Relaxed point defects in HfGeO4 (I41/a)

Each is one defect in a periodic cell, named by the atoms that it adds and removes. Nearby atoms may have rearranged, and its site needn't be the most stable one. Unless it was free, the lattice is the bulk crystal's, which may come from another functional.

O in place of one Hf atom (Ge16Hf15O65, charge -6), relaxed in r2SCAN:
96
Lattice="-9.7084 0 0 0 -9.7084 0 -4.8542 -4.8542 10.5205" pbc="T T T"
O -1.456 -6.985 0.074
O -8.335 -0.424 0.132
O -3.529 -5.04 0.342
O -8.622 -5.391 0.489
O -5.936 -2.092 0.479
O -1.041 -2.119 0.526
O -3.73 -0.335 0.511
O -5.511 -6.41 0.703
O -7.166 -7.969 0.812
Hf -5.021 -8.428 1.262
Ge -2.434 -6.141 1.258
Hf -9.678 -3.725 1.305
Hf -4.897 -3.719 1.289
Ge -7.275 -1.205 1.289
Ge -2.38 -1.207 1.3
Ge -7.271 -6.231 1.379
O -3.329 -7.409 2.122
O -1.551 -4.853 2.138
O -3.288 -2.584 2.113
O -6.57 -4.677 2.171
O -8.191 -2.461 2.155
O -6.332 -9.8 2.293
O -1.572 -9.915 2.506
O -8.187 -6.904 2.802
O -4.051 -4.826 3.024
O -8.744 -9.632 3.142
O -4.062 -9.517 3.081
O -5.745 -7.438 3.095
O -10.595 -2.631 3.132
O -5.694 -2.576 3.086
O -10.754 -7.308 3.156
O -8.962 -4.586 3.177
Ge -9.826 -10.858 3.774
Ge -9.649 -6.12 3.831
Ge -4.901 -10.874 3.852
Hf -2.418 -8.519 3.918
Ge -4.918 -6.1 3.936
Hf -2.471 -3.664 3.908
Hf -7.323 -3.612 3.926
Hf -7.402 -8.466 3.998
O -3.519 -11.713 4.682
O -8.503 -11.764 4.769
O -6.175 -10.083 4.84
O -3.615 -6.927 4.814
O -6.27 -5.278 4.767
O -11.016 -5.203 4.788
O -10.935 -10.032 4.939
O -8.658 -6.998 5.104
O -3.644 -4.477 5.631
O -6.193 -2.829 5.648
O -3.572 -9.356 5.713
O -6.209 -7.626 5.741
O -8.364 -4.459 5.741
O -8.375 -9.338 5.773
O -11.159 -7.659 5.793
O -11.136 -2.831 5.777
Hf -7.332 -10.969 6.53
Ge -9.73 -8.438 6.514
Ge -9.741 -3.649 6.538
Hf -12.131 -10.896 6.594
Ge -4.886 -8.503 6.573
Hf -12.161 -5.997 6.565
Ge -4.896 -3.627 6.604
Hf -7.345 -6.065 6.664
O -4.073 -11.907 7.24
O -8.978 -11.986 7.379
O -5.763 -9.81 7.411
O -4.007 -7.208 7.442
O -10.504 -5.017 7.373
O -5.686 -5.016 7.399
O -10.58 -9.729 7.472
O -8.87 -7.247 7.548
O -6.465 -12.171 8.153
O -12.977 -4.884 8.232
O -8.108 -9.867 8.342
O -13.013 -9.79 8.31
O -6.44 -7.238 8.372
O -11.33 -7.09 8.366
O -8.126 -4.903 8.358
O -11.38 -12.023 8.567
Hf -4.927 -10.977 9.146
Ge -12.146 -8.471 9.137
Hf -9.759 -10.911 9.216
Hf -9.655 -6.058 9.219
Hf -4.827 -6.044 9.22
Ge -7.297 -8.563 9.273
Ge -7.22 -13.279 9.375
Ge -12.295 -13.419 9.573
O -13.853 -12.619 9.656
O -10.703 -14.245 9.982
O -8.712 -12.517 9.996
O -10.813 -9.257 10.005
O -5.89 -9.32 10.06
O -13.463 -7.743 10.072
O -8.555 -7.597 10.086
O -6.139 -4.768 10.066

O in place of one Hf atom (Ge16Hf15O65, charge -5, atomic moments summing to 0.9 μB), loosely relaxed in r2SCAN:
96
Lattice="-9.7084 0 0 0 -9.7084 0 -4.8542 -4.8542 10.5205" pbc="T T T"
O -1.466 -6.984 0.073
O -8.322 -0.377 0.148
O -3.698 -5.173 0.425
O -8.651 -5.378 0.497
O -5.935 -2.074 0.473
O -0.997 -2.102 0.524
O -3.754 -0.36 0.518
O -5.626 -6.546 0.636
O -7.119 -7.887 0.768
Hf -4.973 -8.497 1.291
Ge -2.437 -6.16 1.277
Hf -9.701 -3.713 1.308
Hf -4.857 -3.649 1.299
Ge -7.286 -1.206 1.292
Ge -2.336 -1.165 1.257
Ge -7.339 -6.163 1.448
O -3.334 -7.444 2.119
O -1.585 -4.833 2.126
O -8.171 -2.491 2.144
O -3.258 -2.549 2.103
O -6.524 -4.694 2.17
O -6.354 -9.775 2.28
O -1.564 -9.921 2.529
O -8.218 -6.955 2.792
O -4.049 -4.803 3.049
O -8.722 -9.653 3.134
O -4.068 -9.518 3.09
O -5.747 -7.421 3.084
O -10.786 -7.279 3.133
O -10.569 -2.643 3.134
O -5.686 -2.566 3.086
O -8.942 -4.623 3.159
Ge -9.831 -10.851 3.77
Ge -9.669 -6.127 3.847
Ge -4.881 -10.884 3.874
Hf -2.42 -8.515 3.926
Ge -4.922 -6.086 3.943
Hf -2.466 -3.654 3.908
Hf -7.327 -3.603 3.932
Hf -7.384 -8.486 4.006
O -3.492 -11.7 4.69
O -8.496 -11.768 4.769
O -6.158 -10.086 4.846
O -3.616 -6.92 4.812
O -6.289 -5.283 4.771
O -11.01 -5.192 4.793
O -10.91 -10.011 4.952
O -8.679 -7.021 5.11
O -3.647 -4.471 5.638
O -6.185 -2.833 5.644
O -3.568 -9.351 5.717
O -6.208 -7.624 5.742
O -8.37 -4.46 5.736
O -8.35 -9.345 5.784
O -11.164 -7.654 5.786
O -11.135 -2.826 5.771
Hf -7.325 -10.979 6.526
Ge -9.721 -8.432 6.484
Ge -9.746 -3.649 6.531
Hf -12.126 -10.893 6.597
Ge -4.881 -8.495 6.575
Hf -12.162 -5.998 6.555
Ge -4.893 -3.622 6.622
Hf -7.339 -6.051 6.661
O -4.081 -11.889 7.248
O -8.974 -11.985 7.372
O -5.771 -9.788 7.431
O -4.005 -7.198 7.445
O -10.5 -5.021 7.371
O -5.684 -5.006 7.422
O -10.575 -9.712 7.474
O -8.846 -7.272 7.557
O -6.451 -12.189 8.152
O -12.978 -4.88 8.215
O -13.012 -9.795 8.324
O -8.092 -9.891 8.366
O -6.418 -7.201 8.363
O -11.328 -7.09 8.368
O -8.125 -4.913 8.36
O -11.378 -12.024 8.518
Ge -12.13 -8.478 9.143
Hf -4.933 -10.973 9.154
Hf -9.743 -10.912 9.179
Ge -7.281 -8.529 9.194
Hf -9.664 -6.06 9.213
Hf -4.811 -6.034 9.237
Ge -7.226 -13.283 9.375
Ge -12.273 -13.411 9.483
O -13.832 -12.618 9.668
O -10.711 -14.231 9.968
O -8.723 -12.532 9.983
O -10.807 -9.275 10.022
O -5.949 -9.322 10.071
O -13.462 -7.736 10.062
O -8.537 -7.631 10.087
O -6.189 -4.791 10.126
